Relaxed structures from a DFT study of Ti on Ga's site in GaAlAs2 (P-4m2)

They can include metastable forms and reference structures, such as a clean host or a free molecule. Learned potentials proposed many of the starting structures, and made any amorphous part.

A periodic cell (Al12As24Ga11Ti, charge +1), relaxed in DD-RSH-CAM:
48
Lattice="-4.0142 -8.0284 -5.6691 4.0142 -8.0284 5.6691 -8.0284 4.0142 5.6691" pbc="T T T"
Ti -4.016 -8.019 -5.648
Al -6.046 -6.03 -2.826
As -2.019 -12.038 -1.432
As -6.011 -8.032 -1.429
As -2.008 -8.026 -1.43
As -6.031 -4.019 -1.436
As -2.018 -4.011 -1.435
Ga -4.01 -8.029 0.006
Ga -8.009 -4.021 0.031
Ga -4.022 -4.022 -0.001
As -0.003 -14.026 1.418
As -4.014 -10.037 1.431
As 0.003 -10.032 1.426
As -8.025 -6.036 1.428
As -4.01 -6.021 1.42
As 0.008 -6.026 1.43
As -8.024 -1.998 1.42
As -4.017 -2.019 1.426
As -0.001 -2.022 1.405
Al -6.029 -10.024 2.82
Al -2.006 -10.039 2.834
Al -10.021 -6.014 2.839
Al -6.011 -6.021 2.829
Al -2.007 -6.017 2.83
Al -10.014 -2.011 2.837
Al -6.021 -2.015 2.832
Al -2.024 -2.005 2.842
As -6.006 -8.031 4.227
As -1.999 -8.028 4.227
As -6.022 -4.019 4.231
As -2.013 -4.013 4.232
As -6.009 -0.005 4.228
As -6.034 -12.044 4.256
As 2.01 -8.024 4.258
Ga -8.022 -7.995 5.623
Ga -8.023 -0.035 5.624
Ga -4.004 -8.025 5.661
Ga -0.03 -8.033 5.698
Ga -8.021 -4.012 5.661
Ga -4.018 -4.019 5.658
Ga -0.013 -4.002 5.667
Ga -4.007 -0.005 5.664
As -4.015 -6.022 7.086
As -0.011 -6.01 7.091
As -4.012 -2.015 7.08
Al -6.01 -6.033 8.49
Al -2.019 -6.037 8.494
Al -6.004 -1.986 8.491

A periodic cell (Al12As24Ga11Ti, net moment 1 μB), relaxed in DD-RSH-CAM:
48
Lattice="-4.0142 -8.0284 -5.6691 4.0142 -8.0284 5.6691 -8.0284 4.0142 5.6691" pbc="T T T"
Ti -4.01 -8.025 -5.66
Al -6.024 -6.006 -2.833
As -2.003 -8.025 -1.459
As -2 -12.054 -1.438
As -6.005 -8.03 -1.45
As -6.004 -4.005 -1.429
As -1.99 -4.001 -1.445
Ga -8.012 -8.034 -0.013
Ga -3.999 -8.026 -0.018
Ga -7.995 -4.014 0.001
Ga -3.991 -4.011 -0.012
As -0.002 -13.986 1.44
As -4.003 -10.031 1.408
As 0.001 -10.02 1.403
As -8.015 -6.03 1.418
As -4.003 -6.02 1.408
As -0.002 -6.033 1.408
As 0.018 -2.073 1.432
As -8.02 -1.999 1.416
As -4.005 -2.01 1.419
Al -6.007 -10.043 2.816
Al -2 -10.036 2.823
Al -10.021 -6.037 2.832
Al -6.006 -6.025 2.821
Al -2.004 -6.023 2.826
Al -10.025 -1.991 2.825
Al -6.012 -2.009 2.824
Al -1.997 -2.02 2.83
As -5.963 -12.052 4.219
As -6.022 -8.034 4.219
As -2.026 -8.032 4.227
As 1.96 -8.02 4.214
As -6.016 -4.018 4.223
As -2.013 -4.021 4.236
As -6.005 -0.003 4.224
Ga -8.026 -8.005 5.649
Ga -8.026 -4.011 5.647
Ga -8.015 -0.028 5.645
Ga -4.024 -8.023 5.66
Ga -0.025 -8.037 5.653
Ga -4.016 -4.025 5.664
Ga 0.003 -4.013 5.657
As -4.01 -6.025 7.097
As 0.009 -6.029 7.072
As -4.008 -2.015 7.083
Al -6.026 -6.015 8.485
Al -1.986 -6.026 8.486
Al -6.025 -2.006 8.479

A periodic cell (Al12As24Ga11Ti, charge -1, net moment 2 μB), relaxed in DD-RSH-CAM:
48
Lattice="-4.0142 -8.0284 -5.6691 4.0142 -8.0284 5.6691 -8.0284 4.0142 5.6691" pbc="T T T"
Al -2.014 -10.074 -2.814
Al -6.01 -5.986 -2.82
Al -2.006 -5.97 -2.811
As -1.998 -8.02 -1.463
As -1.993 -12.076 -1.42
As -6.018 -8.024 -1.442
As -6.011 -3.993 -1.405
As -1.976 -3.977 -1.409
Ti 0.001 -16.053 0
Ga -0.006 -12.062 0.022
Ga -3.997 -8.015 -0.029
Ga -0.011 -8.024 -0.013
Ga -8.025 -4.004 -0.011
Ga -3.991 -3.999 0.001
Ga 0.012 -4.001 0.028
As -3.997 -10.018 1.391
As -0.015 -10.031 1.386
As -8.037 -6.021 1.428
As -4.015 -6.017 1.418
As -0.017 -6.027 1.402
As -8.038 -1.998 1.429
As -4.004 -2.002 1.435
As 0.012 -13.981 1.505
As 0.003 -2.074 1.501
Al -5.991 -10.047 2.808
Al -2.004 -10.037 2.825
Al 1.971 -10.032 2.811
Al -6.025 -6.027 2.83
Al -2.012 -6.027 2.834
Al 1.978 -6.036 2.814
Al -6.022 -1.998 2.828
Al -1.996 -2.039 2.859
As -5.941 -12.043 4.168
As -6.042 -8.04 4.225
As -2.038 -8.037 4.235
As 1.936 -8.038 4.163
As -6.023 -4.013 4.229
As -6.021 0.008 4.233
As -2.036 -4.038 4.266
Ga -0.004 -8.045 5.626
Ga -4.04 -8.027 5.663
Ga -4.033 -4.034 5.694
Ga 0.004 -4.023 5.663
Ga -4.01 0 5.664
As -4.019 -6.041 7.114
As 0.026 -6.048 7.065
As -4.018 -2.007 7.094
Al -1.965 -6.015 8.48

A periodic cell (Al12As24Ga11Ti, charge -3, net moment 2 μB), relaxed in DD-RSH-CAM:
48
Lattice="-4.0142 -8.0284 -5.6691 4.0142 -8.0284 5.6691 -8.0284 4.0142 5.6691" pbc="T T T"
Al -5.962 -5.849 -2.753
As -5.964 -7.992 -1.471
As -1.956 -8.011 -1.478
As -1.982 -12.093 -1.383
As -1.973 -3.959 -1.372
As -6.25 -3.974 -1.231
Ga -4.089 -3.976 -0.107
Ga -3.999 -12.075 0.031
Ga 0.029 -12.075 0.049
Ga -7.979 -8.01 -0.038
Ga -3.943 -8.01 -0.028
Ti -11.799 -4.021 -0.025
Ga 0.03 -3.996 0.046
Ga -9.225 -4.002 0.776
As -3.942 -10.01 1.386
As 0.02 -10.035 1.41
As -7.981 -6.08 1.443
As -3.988 -5.982 1.388
As 0.033 -6.033 1.418
As -3.978 -2.015 1.418
As -7.98 -1.928 1.447
As 0.037 -14 1.508
As 0.048 -2.079 1.511
Al -5.97 -10.04 2.758
Al -5.988 -6.036 2.824
Al -1.991 -6.026 2.816
Al -5.988 -1.975 2.827
Al -1.967 -2.022 2.839
Al -9.989 -1.912 2.846
Al -1.963 -10.154 2.889
Al -9.987 -6.087 2.859
As -5.708 -12.037 3.991
As -6.009 -8.055 4.217
As -1.961 -8.052 4.195
As 2.078 -8.052 4.203
As -5.996 -4.009 4.22
As -6.002 0.032 4.237
As -2.006 -4.031 4.258
Ga -3.979 -8.048 5.616
Ga 0.082 -8.048 5.616
Ga -8.014 -4.022 5.664
Ga -4.006 -4.031 5.688
As -3.996 -6.062 7.057
As 0.078 -6.077 7.086
As -3.997 -1.989 7.055
Al -1.957 -6.017 8.437
Al -5.999 -6.019 8.488
Al -5.992 -2.037 8.512

A periodic cell (Al12As24Ga11Ti, charge -2, net moment 3 μB), relaxed in DD-RSH-CAM:
48
Lattice="-4.0142 -8.0284 -5.6691 4.0142 -8.0284 5.6691 -8.0284 4.0142 5.6691" pbc="T T T"
Ti -4.016 -8.024 -5.635
Al -2.01 -10.066 -2.804
Al -6.01 -6.004 -2.822
Al -2.004 -5.976 -2.8
As -1.998 -8.021 -1.453
As -1.994 -12.087 -1.427
As -6.001 -8.022 -1.434
As -6.035 -3.992 -1.419
As -1.977 -3.966 -1.413
Ga 0.005 -12.067 0.016
Ga -8 -8.026 0.011
Ga -3.983 -8.011 -0.001
Ga -0.01 -8.024 -0.006
Ga -8.05 -4 -0.008
Ga -4.009 -3.991 -0.012
As -4 -10.034 1.384
As -0.018 -10.035 1.379
As -8.04 -6.009 1.428
As -4.019 -5.996 1.411
As -0.023 -6.026 1.395
As -8.043 -2.004 1.429
As -4.01 -2.012 1.431
As 0.017 -13.974 1.514
As 0.006 -2.079 1.513
Al -5.996 -10.055 2.801
Al -2.005 -10.028 2.823
Al 1.971 -10.012 2.807
Al 1.978 -6.055 2.806
Al -6.025 -6.029 2.826
Al -2.016 -6.039 2.832
Al -6.023 -1.994 2.828
Al -1.998 -2.02 2.857
As -5.964 -12.043 4.17
As -6.025 -8.044 4.219
As -2.017 -8.039 4.239
As 1.95 -8.036 4.174
As -6.033 -4.014 4.219
As -2.051 -4.039 4.246
As -6.005 0.012 4.235
Ga 0.022 -8.049 5.644
Ga -4.018 -8.027 5.67
Ga -4.048 -4.039 5.684
Ga -0.012 -4.032 5.654
Ga -8.006 0.02 5.695
As -4.022 -6.032 7.105
As 0.023 -6.042 7.061
As -4.022 -2.022 7.082
Al -1.969 -6.011 8.479
